Relaxed structures: P4/ncc Sr3SiO5(110) on Pnma SrCO3(101)

1 cell of Sr3SiO5(110) on 2 of SrCO3(101), with [1-10] along [010]; the film is strained by +4.6% and −4.7% in the plane and +0.6% along its normal. The learned potential PET-MAD placed the film on the substrate, for up to three pairs of terminations. DFT then relaxed up to 6 Å on each side of the interface, with the rest of the substrate held and the rest of the film rigid, and the same atoms of each slab alone.

The interface (32 C, 176 O, 16 Si and 80 Sr atoms), relaxed in r2SCAN+rVV10:
304
Lattice="10.2148 0 0 0 10.2787 0 0 0 53.76" pbc="T T F"
O 2.699 10.059 6.781
O 4.949 10.053 6.786
O 7.807 10.059 6.781
O 10.057 10.053 6.786
C 3.825 0.295 7.102
C 8.932 0.295 7.102
Sr 1.27 1.914 7.264
Sr 6.378 1.914 7.264
O 0.164 4.204 7.609
O 2.385 4.184 7.634
O 5.272 4.204 7.609
O 7.492 4.184 7.634
O 3.827 1.422 7.763
O 8.934 1.422 7.763
C 1.277 4.77 7.883
C 6.384 4.77 7.883
Sr 1.274 8.334 7.92
Sr 6.381 8.334 7.92
O 1.282 5.925 8.492
O 6.389 5.925 8.492
O 3.829 7.765 8.62
O 8.937 7.765 8.62
Sr 3.829 5.321 9.403
Sr 8.936 5.321 9.403
C 3.829 8.764 9.425
C 8.936 8.764 9.425
O 1.277 1.886 9.698
O 6.384 1.886 9.698
O 2.717 9.291 9.805
O 4.94 9.289 9.809
O 7.824 9.291 9.805
O 10.048 9.289 9.809
C 1.278 3.012 10.331
C 6.385 3.012 10.331
Sr 3.83 1.368 10.364
Sr 8.938 1.368 10.364
O 2.391 3.546 10.681
O 7.498 3.546 10.681
O 0.164 3.553 10.668
O 5.271 3.553 10.668
O 2.717 6.633 11.558
O 4.944 6.63 11.562
O 7.825 6.633 11.558
O 10.051 6.63 11.562
C 3.831 7.151 11.943
C 8.938 7.151 11.943
Sr 1.277 8.806 11.892
Sr 6.384 8.806 11.892
O 0.158 0.875 12.429
O 2.395 0.875 12.429
O 5.266 0.875 12.429
O 7.503 0.875 12.429
O 3.831 8.241 12.634
O 8.938 8.241 12.634
Sr 1.277 4.817 12.701
Sr 6.384 4.817 12.701
C 1.277 1.408 12.802
C 6.384 1.408 12.802
O 3.831 4.31 13.483
O 8.938 4.31 13.483
O 1.277 2.426 13.594
O 6.384 2.426 13.594
C 3.831 5.328 14.276
C 8.938 5.328 14.276
Sr 3.831 1.919 14.377
Sr 8.938 1.919 14.377
O 1.277 8.774 14.444
O 6.384 8.774 14.444
O 2.712 5.861 14.649
O 4.949 5.861 14.649
O 7.82 5.861 14.649
O 10.056 5.861 14.649
C 1.277 9.864 15.135
C 6.384 9.864 15.135
Sr 3.831 8.209 15.186
Sr 8.938 8.209 15.186
O 0.158 0.116 15.51
O 2.395 0.116 15.51
O 5.266 0.116 15.51
O 7.503 0.116 15.51
O 2.712 3.217 16.405
O 4.949 3.217 16.405
O 7.82 3.217 16.405
O 10.056 3.217 16.405
Sr 1.277 5.403 16.729
Sr 6.384 5.403 16.729
C 3.831 3.748 16.78
C 8.938 3.748 16.78
O 0.158 7.751 17.266
O 2.395 7.751 17.266
O 5.266 7.751 17.266
O 7.503 7.751 17.266
Sr 1.277 1.415 17.538
Sr 6.384 1.415 17.538
O 3.831 4.838 17.471
O 8.938 4.838 17.471
C 1.277 8.283 17.639
C 6.384 8.283 17.639
O 3.831 0.907 18.32
O 8.938 0.907 18.32
O 1.277 9.302 18.431
O 6.384 9.302 18.431
C 3.831 1.925 19.113
C 8.938 1.925 19.113
Sr 3.831 8.794 19.214
Sr 8.938 8.794 19.214
O 1.277 5.37 19.281
O 6.384 5.37 19.281
O 2.712 2.458 19.486
O 4.949 2.458 19.486
O 7.82 2.458 19.486
O 10.056 2.458 19.486
Sr 3.846 4.792 19.99
Sr 8.944 4.808 20.038
C 6.377 6.442 19.992
C 1.29 6.458 19.976
O 0.185 7.003 20.341
O 2.413 6.969 20.361
O 5.257 6.951 20.391
O 7.485 6.979 20.364
O 7.796 10.044 21.229
O 2.704 10.094 21.217
O 10.031 10.076 21.243
O 4.923 9.99 21.403
Sr 1.263 1.997 21.541
C 8.902 0.338 21.556
Sr 6.363 1.963 21.593
C 3.808 0.303 21.662
O 2.432 4.337 22.026
O 8.885 1.478 22.144
O 5.294 4.314 22.104
O 7.52 4.311 22.104
O 0.214 4.372 22.075
O 3.81 1.429 22.286
C 1.333 4.893 22.409
Sr 1.268 8.349 22.446
C 6.418 4.815 22.507
Sr 6.412 8.183 22.452
O 8.919 7.684 23.026
O 1.383 5.929 23.178
O 6.4 5.791 23.35
C 8.9 8.617 23.92
Sr 3.774 5.248 23.953
O 3.18 9.172 24.007
O 1.244 1.777 24.102
Sr 9.069 5.372 24.129
O 6.26 1.77 24.29
O 7.787 9.133 24.306
O 10.013 9.075 24.39
O 4.63 7.544 24.531
Sr 8.934 1.183 24.675
C 1.209 2.932 24.719
C 4.163 8.744 24.731
Sr 3.658 1.381 24.794
C 6.324 2.963 24.811
O 2.31 3.535 24.942
O 7.462 3.496 25.035
O 0.074 3.405 25.06
O 5.223 3.575 25.087
O 4.718 9.534 25.576
Sr 6.379 5.856 26.261
O 8.639 6.259 26.255
O 8.572 0.829 26.875
Sr 9.333 8.485 26.98
Sr 6.32 0.34 27.35
Sr 9.036 3.27 27.322
O 6.781 4.22 27.982
O 1.175 9.232 27.965
O 1.026 2.249 28.081
O 5.747 7.132 28.096
O 5.149 2.097 28.565
O 7.521 9.021 28.698
Si 6.289 3.139 29.115
Si 6.159 8.247 29.208
Sr 9.516 0.51 29.325
Sr 3.031 0.819 29.278
O 10.075 4.32 29.302
Si 1.253 8.371 29.338
Si 1.061 3.205 29.39
Sr 4.148 5.671 29.397
Sr 8.234 5.929 29.356
O 5.021 9.398 29.437
O 7.612 2.229 29.505
O 2.419 7.277 29.52
O 9.992 7.663 29.575
O 2.487 3.905 29.72
O 5.785 3.986 30.424
O 1.48 9.49 30.52
O 0.699 2.208 30.641
O 6.5 7.438 30.583
Sr 6.227 0.654 31.128
Sr 1.1 5.783 31.082
Sr 3.649 8.473 31.649
O 8.74 0.343 31.737
O 3.698 0.92 31.681
Sr 8.791 3.07 31.712
O 8.7 5.559 31.741
O 3.752 5.979 31.798
Sr 8.753 8.21 31.837
Sr 3.65 3.344 31.874
Sr 6.209 5.74 32.337
Sr 1.109 0.636 32.395
O 6.533 2.247 32.948
O 1.425 4.176 32.947
O 0.792 7.383 32.949
O 5.904 9.321 32.953
O 10.033 2.265 33.947
O 4.923 4.156 33.943
O 7.507 7.403 33.945
O 2.399 9.297 33.944
Sr 4.281 0.641 34.226
Sr 8.149 0.642 34.225
Si 1.11 3.224 34.225
Si 6.215 3.199 34.227
Sr 3.043 5.78 34.227
Sr 9.388 5.783 34.226
Si 1.108 8.338 34.226
Si 6.216 8.364 34.227
O 2.403 2.268 34.51
O 7.509 4.155 34.511
O 4.92 7.411 34.508
O 10.029 9.293 34.51
O 5.899 2.242 35.5
O 0.793 4.182 35.499
O 1.426 7.383 35.503
O 6.534 9.317 35.504
Sr 1.109 0.642 36.056
Sr 6.215 5.782 36.056
O 3.664 0.365 36.682
O 8.771 0.918 36.681
Sr 3.662 3.096 36.682
Sr 8.773 3.328 36.679
O 3.663 5.503 36.68
O 8.77 6.057 36.681
Sr 3.661 8.236 36.68
Sr 8.772 8.467 36.684
Sr 6.215 0.641 37.304
Sr 1.109 5.781 37.304
O 1.426 2.247 37.857
O 6.533 4.176 37.855
O 5.899 7.383 37.858
O 0.796 9.321 37.861
O 4.926 2.265 38.855
O 10.031 4.156 38.852
O 2.399 7.403 38.854
O 7.506 9.297 38.853
Sr 3.042 0.642 39.134
Sr 9.388 0.641 39.135
Si 1.108 3.199 39.135
Si 6.218 3.224 39.134
Sr 4.281 5.783 39.135
Sr 8.15 5.78 39.136
Si 6.215 8.338 39.135
Si 1.109 8.364 39.136
O 7.511 2.268 39.418
O 2.401 4.155 39.42
O 10.027 7.411 39.416
O 4.922 9.293 39.419
O 0.791 2.242 40.409
O 5.901 4.182 40.407
O 6.533 7.383 40.411
O 1.427 9.317 40.412
Sr 6.216 0.642 40.965
Sr 1.108 5.782 40.965
Sr 3.627 3.354 41.526
O 8.887 5.599 41.536
Sr 8.749 8.243 41.503
O 8.79 0.371 41.63
O 3.614 0.952 41.617
O 3.627 5.982 41.569
Sr 8.745 3.1 41.699
Sr 3.656 8.459 41.659
Sr 1.085 0.652 42.232
Sr 6.163 5.79 42.251
O 5.806 9.349 42.682
O 6.586 2.059 42.824
O 1.331 4.098 42.837
O 1.016 7.267 43.065
O 7.548 7.596 43.587
O 4.851 3.869 43.723
O 7.496 4.297 43.769
Sr 9.235 5.867 43.926
Si 6.154 8.348 43.93
O 2.512 9.397 43.854
Sr 4.43 0.784 43.994
O 10.079 2.139 43.98
Si 6.338 3.201 43.979
Sr 3.144 5.654 44.041
Sr 8.115 0.502 44.111
O 4.91 7.3 44.063
Si 0.993 3.3 44.221
Si 1.244 8.398 44.206
O 10.179 9.39 44.352
O 2.343 2.52 44.74
O 6.181 9.309 45.233
O 0.526 4.416 45.331
O 6.292 2.373 45.366
O 1.624 7.71 45.658
Sr 1.333 0.627 45.836
Sr 4.088 8.469 46.202
Sr 4.198 3.01 46.362
O 3.508 0.491 46.473
O 3.462 5.3 46.606
Sr 1.384 5.77 47.01

The strained slab of P4/ncc Sr3SiO5(110) alone (80 O, 16 Si and 48 Sr atoms), relaxed in r2SCAN+rVV10:
144
Lattice="10.2148 0 0 0 10.2787 0 0 0 34.56" pbc="T T F"
Sr 6.496 5.779 6.941
O 8.576 6.274 7.313
O 8.62 0.78 7.439
Sr 9.32 8.56 7.607
Sr 9.2 3.073 7.775
Sr 6.462 0.65 8.14
O 6.767 3.834 8.248
O 5.696 7.114 8.643
O 1.189 9.217 8.596
O 1.081 2.243 8.726
O 7.48 9.043 9.211
O 5.09 2.189 9.582
Si 6.38 3.169 9.711
Si 6.13 8.267 9.733
Sr 3.016 0.807 9.88
O 10.023 4.257 9.9
Sr 8.261 5.922 9.891
O 4.996 9.428 9.943
Sr 9.558 0.487 9.981
Si 1.054 3.207 10.029
Sr 4.128 5.691 10.027
Si 1.248 8.376 9.977
O 7.638 2.158 10.069
O 2.405 7.278 10.179
O 9.976 7.706 10.231
O 2.449 3.963 10.365
O 6.191 4.325 10.834
O 6.474 7.502 11.131
O 1.489 9.508 11.145
O 0.718 2.208 11.281
Sr 6.198 0.635 11.734
Sr 1.055 5.785 11.699
O 8.735 0.347 12.341
O 3.693 0.907 12.327
Sr 8.78 3.098 12.292
Sr 3.641 8.47 12.27
O 8.752 5.591 12.371
O 3.794 5.953 12.402
Sr 8.744 8.209 12.445
Sr 3.612 3.33 12.49
Sr 6.248 5.78 12.916
Sr 1.109 0.635 13.027
O 1.431 4.184 13.549
O 6.538 2.256 13.551
O 0.797 7.392 13.552
O 5.909 9.33 13.555
O 10.038 2.274 14.549
O 4.928 4.165 14.546
O 7.512 7.412 14.548
O 2.404 9.306 14.547
Sr 4.286 0.649 14.829
Sr 8.155 0.651 14.828
Si 1.116 3.233 14.828
Si 6.221 3.208 14.829
Sr 3.048 5.788 14.83
Sr 9.393 5.791 14.829
Si 1.113 8.346 14.829
Si 6.222 8.372 14.83
O 2.408 2.277 15.112
O 7.514 4.163 15.114
O 4.925 7.419 15.11
O 10.034 9.301 15.113
O 5.904 2.25 16.103
O 0.798 4.191 16.102
O 1.431 7.392 16.105
O 6.539 9.326 16.106
Sr 1.114 0.651 16.659
Sr 6.22 5.79 16.659
O 3.669 0.374 17.285
O 8.776 0.927 17.284
Sr 3.668 3.104 17.285
Sr 8.779 3.336 17.282
O 3.668 5.512 17.283
O 8.775 6.066 17.284
Sr 3.666 8.245 17.283
Sr 8.777 8.475 17.286
Sr 6.22 0.65 17.907
Sr 1.114 5.789 17.907
O 1.431 2.256 18.459
O 6.538 4.184 18.458
O 5.904 7.392 18.46
O 0.802 9.33 18.464
O 4.931 2.274 19.458
O 10.036 4.165 19.454
O 2.404 7.412 19.456
O 7.511 9.306 19.455
Sr 9.393 0.649 19.738
Sr 3.047 0.651 19.737
Si 1.113 3.208 19.738
Si 6.223 3.233 19.736
Sr 4.286 5.791 19.738
Sr 8.156 5.788 19.739
Si 6.221 8.346 19.738
Si 1.114 8.372 19.739
O 7.516 2.277 20.021
O 2.406 4.163 20.022
O 10.033 7.419 20.019
O 4.927 9.301 20.022
O 0.796 2.25 21.012
O 5.906 4.191 21.01
O 6.539 7.392 21.014
O 1.432 9.326 21.015
Sr 6.222 0.651 21.568
Sr 1.113 5.79 21.567
Sr 3.632 3.363 22.128
O 8.892 5.607 22.138
Sr 8.754 8.252 22.106
O 8.795 0.379 22.232
O 3.619 0.961 22.22
O 3.632 5.99 22.172
Sr 8.75 3.108 22.302
Sr 3.661 8.467 22.261
Sr 1.09 0.661 22.835
Sr 6.168 5.798 22.853
O 5.811 9.357 23.284
O 6.591 2.067 23.426
O 1.336 4.106 23.439
O 1.021 7.275 23.667
O 7.554 7.604 24.19
O 4.856 3.877 24.325
O 7.501 4.305 24.371
Sr 9.24 5.875 24.529
Si 6.159 8.356 24.533
O 2.517 9.405 24.456
Sr 4.436 0.792 24.596
O 10.084 2.148 24.583
Si 6.343 3.21 24.582
Sr 3.149 5.663 24.644
Sr 8.12 0.511 24.713
O 4.915 7.308 24.666
Si 0.998 3.309 24.824
Si 1.249 8.406 24.809
O 10.184 9.399 24.954
O 2.348 2.529 25.342
O 6.187 9.318 25.835
O 0.531 4.424 25.934
O 6.297 2.381 25.969
O 1.629 7.719 26.261
Sr 1.338 0.636 26.439
Sr 4.093 8.477 26.805
Sr 4.203 3.018 26.965
O 3.513 0.499 27.076
O 3.467 5.308 27.209
Sr 1.39 5.778 27.613

The interface (32 C, 176 O, 16 Si and 80 Sr atoms), relaxed in r2SCAN+rVV10:
304
Lattice="10.2148 0 0 0 10.2787 0 0 0 53.76" pbc="T T F"
O 2.699 10.059 7.199
O 4.949 10.053 7.204
O 7.807 10.059 7.199
O 10.057 10.053 7.204
C 3.825 0.295 7.52
C 8.932 0.295 7.52
Sr 1.27 1.914 7.682
Sr 6.378 1.914 7.682
O 0.164 4.204 8.027
O 5.272 4.204 8.027
O 2.385 4.184 8.052
O 7.492 4.184 8.052
O 3.827 1.422 8.181
O 8.934 1.422 8.181
C 1.277 4.77 8.301
C 6.384 4.77 8.301
Sr 1.274 8.334 8.338
Sr 6.381 8.334 8.338
O 1.282 5.925 8.91
O 6.389 5.925 8.91
O 3.829 7.765 9.038
O 8.937 7.765 9.038
Sr 3.829 5.321 9.822
Sr 8.936 5.321 9.822
C 3.829 8.764 9.843
C 8.936 8.764 9.843
O 1.277 1.886 10.116
O 6.384 1.886 10.116
O 2.717 9.291 10.223
O 4.94 9.289 10.227
O 7.824 9.291 10.223
O 10.048 9.289 10.227
C 1.278 3.012 10.749
C 6.385 3.012 10.749
Sr 3.83 1.368 10.781
Sr 8.938 1.368 10.781
O 2.391 3.546 11.099
O 7.498 3.546 11.099
O 0.164 3.553 11.086
O 5.271 3.553 11.086
O 2.717 6.633 11.976
O 4.944 6.63 11.98
O 7.825 6.633 11.976
O 10.051 6.63 11.98
Sr 1.277 8.806 12.31
Sr 6.384 8.806 12.31
C 3.831 7.151 12.361
C 8.938 7.151 12.361
O 0.158 0.875 12.847
O 2.395 0.875 12.847
O 5.266 0.875 12.847
O 7.503 0.875 12.847
Sr 1.277 4.817 13.119
Sr 6.384 4.817 13.119
O 3.831 8.241 13.052
O 8.938 8.241 13.052
C 1.277 1.408 13.22
C 6.384 1.408 13.22
O 3.831 4.31 13.901
O 8.938 4.31 13.901
O 1.277 2.426 14.012
O 6.384 2.426 14.012
C 3.831 5.328 14.694
C 8.938 5.328 14.694
Sr 3.831 1.919 14.794
Sr 8.938 1.919 14.794
O 1.277 8.774 14.862
O 6.384 8.774 14.862
O 2.712 5.861 15.067
O 4.949 5.861 15.067
O 7.82 5.861 15.067
O 10.056 5.861 15.067
Sr 3.831 8.209 15.604
Sr 8.938 8.209 15.604
C 1.277 9.864 15.553
C 6.384 9.864 15.553
O 0.158 0.116 15.928
O 2.395 0.116 15.928
O 5.266 0.116 15.928
O 7.503 0.116 15.928
O 2.712 3.217 16.823
O 4.949 3.217 16.823
O 7.82 3.217 16.823
O 10.056 3.217 16.823
Sr 1.277 5.403 17.147
Sr 6.384 5.403 17.147
C 3.831 3.748 17.198
C 8.938 3.748 17.198
O 0.158 7.751 17.684
O 2.395 7.751 17.684
O 5.266 7.751 17.684
O 7.503 7.751 17.684
O 3.831 4.838 17.889
O 8.938 4.838 17.889
Sr 1.277 1.415 17.956
Sr 6.384 1.415 17.956
C 1.277 8.283 18.057
C 6.384 8.283 18.057
O 3.831 0.907 18.738
O 8.938 0.907 18.738
O 1.277 9.302 18.849
O 6.384 9.302 18.849
C 3.831 1.925 19.531
C 8.938 1.925 19.531
Sr 3.831 8.794 19.632
Sr 8.938 8.794 19.632
O 1.277 5.37 19.699
O 6.384 5.37 19.699
O 2.712 2.458 19.904
O 4.949 2.458 19.904
O 7.82 2.458 19.904
O 10.056 2.458 19.904
Sr 3.831 4.798 20.415
C 1.285 6.457 20.392
C 6.376 6.45 20.396
Sr 8.953 4.815 20.476
O 0.178 7.001 20.749
O 2.404 6.971 20.782
O 5.256 6.969 20.78
O 7.483 6.987 20.77
O 2.704 10.136 21.602
O 7.812 10.052 21.657
O 10.046 10.082 21.673
O 4.916 10.014 21.82
C 8.921 0.335 21.995
Sr 1.277 2.046 21.968
Sr 6.369 1.95 22
C 3.801 0.335 22.066
O 5.304 4.311 22.432
O 7.524 4.254 22.498
O 2.431 4.373 22.532
O 8.902 1.462 22.614
O 0.206 4.432 22.61
O 3.81 1.455 22.702
C 6.426 4.809 22.836
Sr 1.283 8.297 22.831
Sr 6.388 8.216 22.852
C 1.338 4.926 22.957
O 8.914 7.636 23.439
O 6.412 5.826 23.622
O 1.41 5.928 23.762
O 4.201 7.775 24.27
C 8.915 8.564 24.329
Sr 3.98 5.316 24.353
O 1.325 2.025 24.534
O 2.771 9.489 24.457
Sr 8.862 5.348 24.655
C 3.85 8.901 24.82
O 7.81 9.043 24.785
O 10.032 9.036 24.773
O 6.306 1.516 24.851
Sr 9.084 1.116 25.1
Sr 3.66 1.484 25.223
C 6.386 2.779 25.181
C 1.259 3.1 25.254
O 5.304 3.454 25.275
O 7.544 3.289 25.376
O 0.12 3.513 25.643
O 2.343 3.723 25.571
O 4.612 9.466 25.683
O 9.373 6 26.892
O 8.51 0.656 27.28
Sr 9.151 8.373 27.293
Sr 6.265 10.256 27.394
Sr 1.273 5.31 27.509
Sr 8.767 3.099 27.662
O 6.766 7.818 28.034
O 1.164 2.21 28.168
O 1.092 9.218 28.185
O 6.621 4.182 28.347
O 5.341 1.783 28.869
O 2.289 6.904 29.097
Si 6.289 3.016 29.425
O 0.039 4.236 29.402
Sr 8.278 5.801 29.38
Si 1.305 8.182 29.409
Sr 3.151 0.578 29.496
Si 1.226 3.086 29.521
Si 6.401 8.284 29.548
Sr 9.563 0.449 29.582
Sr 4.417 5.647 29.585
O 2.614 3.911 29.726
O 4.988 9.102 29.655
O 10.041 7.533 29.775
O 7.745 2.333 29.858
O 7.598 9.305 29.956
O 6.387 7.001 30.557
O 5.654 3.749 30.739
O 1.811 9.068 30.695
O 0.96 2.098 30.787
Sr 6.305 0.636 31.302
Sr 1.196 5.73 31.292
O 3.78 0.789 31.886
O 8.8 5.448 31.915
O 3.764 5.923 31.93
Sr 8.963 2.97 31.984
Sr 3.655 3.224 32.038
Sr 8.798 8.164 31.971
Sr 3.858 8.377 31.968
O 9.038 0.322 32.055
Sr 6.344 5.561 32.517
Sr 1.234 0.467 32.574
O 1.545 4.079 33.149
O 6.653 2.151 33.151
O 0.912 7.287 33.152
O 6.023 9.225 33.155
O 10.153 2.169 34.149
O 5.043 4.06 34.146
O 7.626 7.307 34.148
O 2.518 9.201 34.147
Sr 4.4 0.545 34.429
Sr 8.269 0.546 34.428
Si 1.23 3.128 34.428
Si 6.335 3.103 34.429
Sr 3.163 5.683 34.43
Sr 9.508 5.686 34.429
Si 1.228 8.241 34.429
Si 6.336 8.267 34.43
O 2.523 2.172 34.712
O 7.628 4.059 34.714
O 5.04 7.314 34.71
O 10.149 9.196 34.713
O 6.018 2.146 35.703
O 0.913 4.086 35.702
O 1.546 7.287 35.705
O 6.654 9.221 35.706
Sr 1.229 0.546 36.259
Sr 6.335 5.685 36.259
O 3.784 0.269 36.884
O 8.891 0.822 36.884
Sr 3.782 2.999 36.885
Sr 8.893 3.231 36.882
O 3.783 5.407 36.883
O 8.89 5.961 36.884
Sr 3.78 8.14 36.883
Sr 8.892 8.37 36.886
Sr 6.335 0.545 37.507
Sr 1.229 5.685 37.507
O 1.546 2.151 38.059
O 6.653 4.079 38.058
O 6.019 7.287 38.06
O 0.916 9.225 38.064
O 5.045 2.169 39.058
O 10.15 4.06 39.054
O 2.519 7.307 39.056
O 7.626 9.201 39.055
Sr 3.162 0.546 39.337
Sr 9.508 0.545 39.338
Si 1.228 3.103 39.338
Si 6.338 3.128 39.336
Sr 4.4 5.686 39.338
Sr 8.27 5.683 39.339
Si 6.335 8.241 39.338
Si 1.229 8.267 39.339
O 7.63 2.172 39.621
O 2.521 4.059 39.622
O 10.147 7.314 39.619
O 5.041 9.196 39.621
O 0.911 2.146 40.612
O 6.02 4.086 40.61
O 6.653 7.287 40.614
O 1.547 9.221 40.615
Sr 6.336 0.546 41.168
Sr 1.228 5.685 41.167
O 3.919 0.743 41.731
O 3.647 5.884 41.733
O 8.89 0.282 41.812
Sr 8.915 2.977 41.77
Sr 3.727 3.189 41.801
O 8.888 5.42 41.81
Sr 8.865 8.118 41.77
Sr 3.84 8.331 41.804
Sr 1.225 0.48 42.432
Sr 6.338 5.621 42.432
O 6.862 2.285 43.03
O 0.701 7.426 43.029
O 1.304 4.36 43.245
O 6.258 9.498 43.248
O 2.454 2.046 43.919
O 4.888 3.881 43.91
O 5.108 7.184 43.931
O 2.675 9.024 43.912
O 10.057 2.264 44.014
O 7.721 7.4 44.013
Sr 8.254 0.523 44.179
Si 1.241 3.084 44.242
Sr 9.526 5.66 44.178
Si 6.325 8.222 44.246
Sr 4.386 0.609 44.262
Si 6.336 3.18 44.296
Sr 3.178 5.742 44.267
Si 1.228 8.32 44.296
O 7.379 4.413 44.596
O 0.185 9.553 44.596
O 6.053 2.189 45.542
O 1.515 7.328 45.541
O 1.455 3.474 45.805
O 6.118 8.616 45.809
Sr 1.134 0.901 46.143
Sr 6.434 6.038 46.145
Sr 3.893 3.164 46.397
Sr 3.678 8.309 46.385
O 3.267 0.444 46.535
O 4.303 5.575 46.536

The strained slab of P4/ncc Sr3SiO5(110) alone (80 O, 16 Si and 48 Sr atoms), relaxed in r2SCAN+rVV10:
144
Lattice="10.2148 0 0 0 10.2787 0 0 0 33.6" pbc="T T F"
O 8.381 0.588 7.141
O 9.412 5.731 7.14
Sr 8.778 3.018 7.292
Sr 9.017 8.162 7.291
Sr 6.242 0.129 7.541
Sr 1.334 5.269 7.542
O 0.996 2.716 7.873
O 6.584 7.858 7.874
O 6.615 4.017 8.115
O 0.967 9.158 8.117
O 5.313 1.768 9.056
O 2.266 6.907 9.056
Sr 9.499 0.443 9.409
Si 6.338 3.016 9.357
Si 1.22 3.11 9.436
Sr 8.294 5.584 9.407
Si 1.242 8.156 9.358
Si 6.359 8.25 9.437
Sr 3.16 0.543 9.513
Sr 4.418 5.681 9.513
O 7.798 2.337 9.746
O 2.628 3.915 9.656
O 9.997 7.477 9.747
O 4.951 9.057 9.658
O 0.019 4.163 9.76
O 7.56 9.301 9.765
O 1.139 1.835 10.438
O 6.437 6.973 10.437
O 5.801 3.893 10.634
O 1.779 9.031 10.636
Sr 6.347 0.603 11.254
Sr 1.232 5.742 11.254
O 9.023 0.323 11.937
O 3.791 0.777 11.858
Sr 8.997 2.997 11.874
Sr 3.743 3.233 11.932
O 8.771 5.461 11.936
O 3.788 5.917 11.857
Sr 8.797 8.136 11.875
Sr 3.838 8.373 11.934
Sr 1.222 0.455 12.474
Sr 6.356 5.592 12.473
O 6.659 2.143 13.077
O 1.551 4.071 13.075
O 0.918 7.279 13.078
O 6.03 9.216 13.082
O 10.159 2.16 14.076
O 5.049 4.051 14.072
O 7.633 7.299 14.074
O 2.525 9.192 14.073
Sr 4.407 0.536 14.355
Sr 8.276 0.537 14.354
Si 1.237 3.12 14.354
Si 6.342 3.094 14.355
Sr 3.169 5.675 14.356
Sr 9.514 5.678 14.355
Si 1.234 8.233 14.355
Si 6.343 8.259 14.356
O 2.529 2.163 14.638
O 7.635 4.05 14.64
O 5.046 7.306 14.637
O 10.155 9.188 14.639
O 6.025 2.137 15.629
O 0.919 4.077 15.628
O 1.552 7.279 15.632
O 6.66 9.213 15.632
Sr 1.235 0.538 16.185
Sr 6.341 5.677 16.185
O 3.79 0.26 16.811
O 8.897 0.814 16.81
Sr 3.789 2.991 16.811
Sr 8.899 3.223 16.808
O 3.789 5.399 16.809
O 8.896 5.952 16.81
Sr 3.787 8.131 16.809
Sr 8.898 8.362 16.812
Sr 6.341 0.536 17.433
Sr 1.235 5.676 17.433
O 1.552 2.143 17.986
O 6.659 4.071 17.984
O 6.026 7.279 17.987
O 0.922 9.216 17.99
O 5.052 2.16 18.984
O 10.157 4.051 18.981
O 2.525 7.299 18.983
O 7.632 9.192 18.982
Sr 3.168 0.537 19.263
Sr 9.514 0.536 19.264
Si 1.234 3.094 19.264
Si 6.344 3.12 19.263
Sr 4.407 5.678 19.264
Sr 8.277 5.675 19.265
Si 6.341 8.233 19.264
Si 1.235 8.259 19.265
O 7.637 2.163 19.547
O 2.527 4.05 19.549
O 10.154 7.306 19.545
O 5.048 9.188 19.548
O 0.917 2.137 20.538
O 6.027 4.077 20.536
O 6.66 7.279 20.54
O 1.553 9.213 20.541
Sr 6.343 0.538 21.094
Sr 1.234 5.677 21.093
O 8.897 0.274 21.738
O 3.926 0.734 21.657
Sr 8.921 2.969 21.696
Sr 3.733 3.181 21.727
O 8.894 5.412 21.736
O 3.653 5.875 21.66
Sr 8.871 8.11 21.696
Sr 3.846 8.322 21.73
Sr 1.231 0.472 22.358
Sr 6.345 5.613 22.358
O 6.868 2.277 22.956
O 0.707 7.418 22.955
O 1.31 4.352 23.171
O 6.265 9.489 23.174
O 2.461 2.037 23.845
O 4.895 3.872 23.836
O 2.681 9.016 23.838
O 10.063 2.256 23.941
O 5.114 7.175 23.858
O 7.727 7.391 23.939
Sr 8.26 0.514 24.105
Sr 9.532 5.652 24.104
Sr 4.393 0.6 24.189
Si 1.248 3.076 24.168
Si 6.343 3.171 24.223
Sr 3.184 5.734 24.194
Si 6.331 8.214 24.172
Si 1.234 8.311 24.222
O 7.386 4.405 24.522
O 0.191 9.544 24.523
O 6.059 2.18 25.468
O 1.521 7.319 25.467
O 1.462 3.466 25.732
O 6.124 8.608 25.735
Sr 1.14 0.893 26.07
Sr 6.44 6.029 26.071
Sr 3.899 3.155 26.323
Sr 3.685 8.3 26.311
O 3.273 0.435 26.461
O 4.31 5.566 26.462
